Relaxed crystal structures

TiSnO4 (P2/c), relaxed in r2SCAN+rVV10:
{"group": "P2/c", "cell": {"a": 4.63, "b": 5.616, "c": 5.053, "beta": 89.05}, "sites": [["Sn", "2e", 0, 0.172, 0.25], ["Ti", "2f", 0.5, 0.6612, 0.25], ["O", "4g", 0.2778, 0.3937, 0.4314], ["O", "4g", 0.2365, 0.8824, 0.4078]]}

TiSn2O6 (Pbcn), relaxed in r2SCAN+rVV10:
{"group": "Pbcn", "cell": {"a": 13.976, "b": 5.65, "c": 5.111}, "sites": [["Ti", "4c", 0, 0.1586, 0.25], ["Sn", "8d", 0.1641, 0.329, 0.7422], ["O", "8d", 0.0873, 0.3786, 0.4014], ["O", "8d", 0.0726, 0.8912, 0.4278], ["O", "8d", 0.2556, 0.0997, 0.5675]]}

TiSn3O8 (P2/c), relaxed in r2SCAN+rVV10:
{"group": "P2/c", "cell": {"a": 9.352, "b": 5.669, "c": 5.139, "beta": 90.47}, "sites": [["Ti", "2e", 0, 0.157, 0.25], ["Sn", "4g", 0.2439, 0.3307, 0.7457], ["Sn", "2f", 0.5, 0.1712, 0.25], ["O", "4g", 0.1296, 0.3779, 0.4034], ["O", "4g", 0.1082, 0.8908, 0.4293], ["O", "4g", 0.3819, 0.1034, 0.5763], ["O", "4g", 0.3631, 0.3985, 0.0732]]}

TiSn3O8 (P2), relaxed in r2SCAN+rVV10:
{"group": "P2", "cell": {"a": 4.684, "b": 5.679, "c": 5.131, "beta": 90.35}, "sites": [["Ti", "1a", 0, 0.164, 0], ["Sn", "1b", 0, 0.8278, 0.5], ["Sn", "1c", 0.5, 0.6618, 0], ["Sn", "1d", 0.5, 0.3186, 0.5], ["O", "2e", 0.262, 0.3732, 0.1618], ["O", "2e", 0.2716, 0.5957, 0.668], ["O", "2e", 0.227, 0.8885, 0.1693], ["O", "2e", 0.2246, 0.1007, 0.6854]]}

TiSn7O16 (C2), relaxed in r2SCAN+rVV10:
{"group": "C2", "cell": {"a": 9.401, "b": 11.405, "c": 7.007, "beta": 132.32}, "sites": [["Ti", "2a", 0, 0.0866, 0], ["Sn", "2a", 0, 0.5814, 0], ["Sn", "4c", 0.2531, 0.4174, 0.5092], ["Sn", "4c", 0.248, 0.3335, -0.0025], ["Sn", "2b", 0, 0.666, 0.5], ["Sn", "2b", 0, 0.1642, 0.5], ["O", "4c", 0.2122, 0.1905, 0.1608], ["O", "4c", 0.2199, 0.6965, 0.1726], ["O", "4c", 0.4718, 0.3017, 0.6719], ["O", "4c", 0.4686, 0.8032, 0.6679], ["O", "4c", 0.2044, 0.4459, 0.1781], ["O", "4c", 0.1953, 0.9487, 0.1629], ["O", "4c", 0.4521, 0.0522, 0.6715], ["O", "4c", 0.4538, 0.5552, 0.6853]]}

Ti3SnO8 (P-4m2), relaxed in r2SCAN:
{"group": "P-4m2", "cell": {"a": 3.815, "c": 9.89}, "sites": [["Sn", "1a", 0, 0, 0], ["Ti", "1c", 0.5, 0.5, 0.5], ["Ti", "2g", 0, 0.5, 0.2616], ["O", "2e", 0, 0, 0.2164], ["O", "2f", 0.5, 0.5, 0.301], ["O", "2g", 0, 0.5, 0.0582], ["O", "2g", 0, 0.5, 0.4603]]}

TiSn5O12 (P2/c), relaxed in r2SCAN+rVV10:
{"group": "P2/c", "cell": {"a": 6.967, "b": 5.696, "c": 10.733, "beta": 103.4}, "sites": [["Ti", "2e", 0, 0.1758, 0.25], ["Sn", "4g", 0.3302, 0.1631, 0.9137], ["Sn", "2f", 0.5, 0.3325, 0.25], ["Sn", "4g", 0.8353, 0.3295, 0.9174], ["O", "4g", 0.1956, 0.3832, 0.2169], ["O", "4g", 0.5375, 0.3938, 0.8833], ["O", "4g", 0.8688, 0.3932, 0.5494], ["O", "4g", 0.1858, 0.897, 0.2287], ["O", "4g", 0.5275, 0.8946, 0.8977], ["O", "4g", 0.8651, 0.889, 0.5716]]}
